Relaxed structures from a DFT study of interstitial F in amorphous In-Ga-Zn oxide (In:Ga:Zn = 1:1:2)

They can include metastable forms and reference structures, such as a clean host or a free molecule. Learned potentials proposed many of the starting structures, and made any amorphous part.

A periodic cell (FGa18In18O90Zn36, charge -1), relaxed in r2SCAN:
163
Lattice="12.7258 0 0 0 12.7258 0 0 0 12.7258" pbc="T T T"
In 3.548 2.1 0.085
In 6.569 5.89 0.11
Zn 10.793 7.293 0.135
Ga 0.644 8.946 0.235
O 12.454 1.01 0.361
O 9.961 2.461 0.363
O 3.988 4.118 0.39
O 9.816 12.287 0.435
Zn 0.794 5.623 0.638
O 7.623 7.651 0.622
O 2.274 8.428 0.845
O 12.27 10.375 0.78
O 12.569 7.384 0.952
In 0.951 12.117 1.074
Ga 8.416 3.087 1.158
O 12.302 4.266 1.282
O 2.221 1.171 1.421
Zn 8.107 12.455 1.443
Zn 3.571 9.696 1.486
O 9.627 9.653 1.598
Zn 10.778 0.934 1.656
Zn 0.516 2.508 1.736
O 5.578 9.822 1.825
O 7.56 1.643 1.858
O 2.22 5.428 2.034
O 5.476 5.91 1.964
Ga 8.832 8.069 2.006
O 10.275 6.857 2.147
Ga 4.065 4.693 2.183
Zn 10.792 4.94 2.38
O 2.437 11.006 2.384
Zn 2.31 7.332 2.457
O 9.033 4.088 2.592
In 11.109 10.723 2.618
O 4.482 2.804 2.685
Zn 3.154 0.086 2.825
In 5.746 7.789 2.848
O 11.768 1.976 2.946
Zn 12.032 7.555 2.855
O 5.012 0.033 3.036
O 0.036 12.095 2.983
Zn 6.06 1.654 3.072
O 7.542 11.603 3.106
O 3.759 8.314 3.224
Ga 5.799 11.12 3.18
O 10.075 12.418 3.203
O 7.719 8.005 3.441
O 1.548 2.814 3.566
O 12.007 9.216 3.762
In 1.203 4.857 4.02
O 0.987 6.98 3.969
Ga 3.328 2.895 4.118
Ga 8.16 3.739 4.144
O 3.575 4.785 4.124
Zn 0.382 1.044 4.165
O 11.714 4.83 4.17
In 1.142 10.739 4.2
Zn 11.092 2.918 4.442
Ga 8.866 11.726 4.353
O 2.16 12.721 4.596
O 6.894 2.435 4.83
O 7.2 5.128 4.759
O 5.4 10.335 4.762
O 5.592 7.388 5.073
O 9.376 2.945 5.287
In 7.741 7.035 5.298
In 4.028 8.824 5.297
O 9.386 10.234 5.329
Zn 4.443 5.876 5.463
O 1.996 9.337 5.51
Zn 11.104 5.897 5.627
Ga 1.361 7.556 5.743
O 12.366 10.95 5.684
O 12.227 1.936 5.8
O 3.464 2.258 5.808
O 9.812 7.296 5.786
In 11.203 9.186 5.815
O 8.589 12.687 5.927
Ga 3.026 0.482 6.146
O 1.43 4.601 6.113
Ga 8.153 1.722 6.168
Zn 6.455 3.926 6.247
O 3.01 7.058 6.461
O 12.399 7.41 6.466
Zn 5.717 11.073 6.488
O 4.665 12.61 6.807
Zn 0.09 3.463 6.933
Zn 11.016 1.132 6.954
O 4.918 4.753 6.964
In 3.043 3.769 7.316
O 11.133 4.638 7.28
O 4.46 9.62 7.265
In 9.106 11.035 7.288
Zn 0.246 11.634 7.318
O 7.517 7.37 7.396
O 1.844 0.034 7.459
O 7.9 4.575 7.453
O 6.929 1.683 7.622
O 9.493 2.034 7.741
Zn 9.358 7.705 7.749
O 7.076 10.417 7.723
Zn 6.147 8.664 7.818
O 10.311 9.395 7.941
O 11.112 12.213 7.863
Ga 9.529 3.899 7.966
Zn 11.992 6.299 8.143
Ga 5.383 0.875 8.184
In 2.791 10.042 8.346
O 1.297 2.901 8.394
Zn 3.41 6.688 8.414
O 0.769 10.174 8.522
O 4.05 2.054 8.59
In 6.717 5.752 8.79
O 5.292 7.301 8.931
Zn 8.222 1.204 9.062
O 0.795 6.056 9.119
O 3.239 4.89 9.181
O 10.473 6.987 9.204
O 8.764 11.987 9.216
In 2.239 1.091 9.279
O 2.927 8.303 9.642
Ga 10.583 12.223 9.626
Zn 7.051 11.019 9.652
O 3.014 11.62 9.74
O 5.911 12.632 9.707
O 9.334 4.121 9.807
Zn 10.945 8.912 9.921
Zn 4.393 3.469 10.023
O 6.095 4.245 10.052
In 1.34 4.251 10.112
O 0.574 0.293 10.245
Ga 9.604 5.837 10.429
Zn 1.301 7.373 10.406
O 10.666 1.068 10.518
O 7.88 6.529 10.539
In 0.62 10.883 10.471
O 11.21 10.826 10.603
In 4.799 8.388 10.706
Zn 7.655 3.495 10.842
O 6.725 9.496 10.838
O 7.776 1.537 10.914
O 2.76 2.601 10.898
O 12.527 3.247 11.139
O 0.254 8.806 11.129
Ga 12.323 1.444 11.286
Ga 6.143 0.561 11.49
Zn 8.1 8.261 11.48
Ga 3.478 11.469 11.505
O 1.665 5.796 11.655
O 9.987 8.651 11.667
Zn 9.326 0.959 11.917
O 10.561 5.647 11.945
O 4.945 6.769 11.937
F 5.607 2.307 12.015
O 4.33 0.213 12.137
Zn 3.469 5.644 12.112
O 4.347 9.952 12.068
O 1.79 11.111 12.187
Zn 11.167 3.877 12.372
Zn 10.374 10.452 12.537
O 7.014 12.037 12.538
O 7.697 4.228 12.659
Zn 6.175 10.35 12.716

A periodic cell (FGa18In18O90Zn36, charge -1), relaxed in HSE06:
163
Lattice="12.7258 0 0 0 12.7258 0 0 0 12.7258" pbc="T T T"
In 3.523 2.086 0.043
Zn 10.798 7.292 0.124
In 6.559 5.885 0.191
Ga 0.652 8.95 0.239
O 12.464 1.002 0.358
O 9.949 2.472 0.353
O 3.985 4.075 0.431
O 9.801 12.288 0.42
Zn 0.795 5.628 0.639
O 7.638 7.627 0.618
O 12.276 10.379 0.773
O 12.571 7.392 0.95
O 2.272 8.444 0.869
In 0.961 12.123 1.078
Ga 8.411 3.088 1.158
O 12.293 4.271 1.266
O 2.228 1.18 1.411
Zn 3.57 9.701 1.521
Zn 8.111 12.463 1.466
Zn 10.789 0.932 1.631
O 9.622 9.648 1.593
Zn 0.506 2.517 1.741
O 5.588 9.834 1.849
O 7.552 1.654 1.862
O 2.219 5.431 2.032
O 5.441 5.923 1.995
Ga 8.83 8.068 2.005
O 10.27 6.863 2.132
Ga 4.048 4.676 2.212
Zn 10.783 4.944 2.368
O 2.43 11.022 2.39
Zn 2.313 7.328 2.465
O 9.023 4.088 2.589
In 11.121 10.706 2.589
Zn 3.156 0.095 2.826
O 4.492 2.825 2.762
Zn 12.025 7.558 2.849
O 11.759 1.975 2.939
In 5.734 7.797 2.88
O 0.035 12.086 2.975
O 5.011 0.031 3.058
Zn 6.057 1.654 3.087
O 3.762 8.317 3.232
Ga 5.811 11.129 3.204
O 7.54 11.662 3.174
O 10.085 12.387 3.156
O 7.708 7.994 3.432
O 1.538 2.828 3.567
O 11.973 9.215 3.761
In 1.19 4.861 4.029
O 0.978 6.974 3.965
O 3.528 4.801 4.135
Zn 0.365 1.048 4.166
Ga 3.303 2.911 4.151
Ga 8.168 3.752 4.151
O 11.71 4.843 4.155
In 1.138 10.764 4.202
Zn 11.097 2.931 4.437
Ga 8.915 11.753 4.364
O 2.151 0.002 4.6
O 7.211 5.147 4.75
O 6.914 2.45 4.848
O 5.394 10.328 4.771
O 5.583 7.397 5.082
O 9.382 2.986 5.296
In 7.74 7.045 5.291
In 4.018 8.832 5.299
O 9.375 10.257 5.348
Zn 4.4 5.9 5.463
O 1.997 9.338 5.452
Zn 11.102 5.891 5.631
Ga 1.348 7.583 5.723
O 12.379 10.925 5.694
O 12.175 1.898 5.794
O 3.433 2.253 5.825
O 9.809 7.301 5.762
In 11.192 9.191 5.805
O 8.84 0.059 5.93
O 1.396 4.564 6.109
Ga 3.004 0.482 6.157
Ga 8.155 1.757 6.184
Zn 6.442 3.978 6.231
O 2.985 7.078 6.461
O 12.396 7.423 6.455
Zn 5.681 11.062 6.5
Zn 10.854 1.02 6.799
O 4.632 12.594 6.821
Zn 0.065 3.399 6.932
O 4.866 4.737 6.923
In 3.008 3.769 7.308
O 11.129 4.642 7.275
O 4.446 9.601 7.273
In 9.113 11.029 7.301
Zn 0.25 11.622 7.334
O 7.527 7.375 7.375
O 1.822 0.058 7.466
O 7.89 4.572 7.454
O 6.928 1.582 7.606
O 9.473 2.051 7.744
Zn 9.375 7.692 7.727
O 7.077 10.432 7.713
Zn 6.156 8.661 7.809
O 10.306 9.393 7.924
O 11.117 12.195 7.859
Ga 9.529 3.902 7.959
Zn 12.02 6.29 8.126
Ga 5.366 0.846 8.197
O 1.293 2.904 8.4
Zn 3.449 6.683 8.41
In 2.825 10.024 8.413
O 0.813 10.178 8.544
O 4.045 2.032 8.594
In 6.764 5.774 8.807
O 5.323 7.302 8.944
Zn 8.22 1.189 9.06
O 3.227 4.883 9.156
O 0.777 6.046 9.161
O 10.499 6.993 9.183
O 8.778 11.974 9.217
In 2.224 1.104 9.269
Ga 10.601 12.224 9.612
O 2.967 8.281 9.665
Zn 7.057 11.012 9.652
O 3.043 11.62 9.747
O 5.914 12.618 9.72
O 9.333 4.137 9.794
Zn 10.938 8.916 9.906
Zn 4.403 3.474 9.972
O 6.109 4.247 10.003
In 1.344 4.25 10.113
O 0.598 0.286 10.261
Ga 9.637 5.846 10.403
Zn 1.327 7.361 10.427
O 10.684 1.051 10.522
O 7.928 6.554 10.483
In 0.624 10.883 10.484
O 11.225 10.824 10.586
In 4.826 8.359 10.734
Zn 7.647 3.511 10.844
O 6.727 9.49 10.848
O 7.773 1.544 10.91
O 2.752 2.61 10.883
O 12.539 3.235 11.133
O 0.291 8.812 11.138
Ga 12.335 1.436 11.284
Ga 6.145 0.56 11.492
Zn 8.105 8.245 11.479
Ga 3.484 11.465 11.512
O 1.694 5.778 11.665
O 9.992 8.657 11.657
Zn 9.33 0.968 11.904
F 5.571 2.312 11.935
O 10.563 5.649 11.931
O 4.971 6.728 11.938
O 4.331 0.209 12.145
O 4.35 9.943 12.062
Zn 3.487 5.608 12.151
O 1.793 11.13 12.188
Zn 11.175 3.877 12.352
Zn 10.374 10.458 12.525
O 7 12.052 12.563
O 7.66 4.227 12.674
Zn 6.16 10.365 12.724
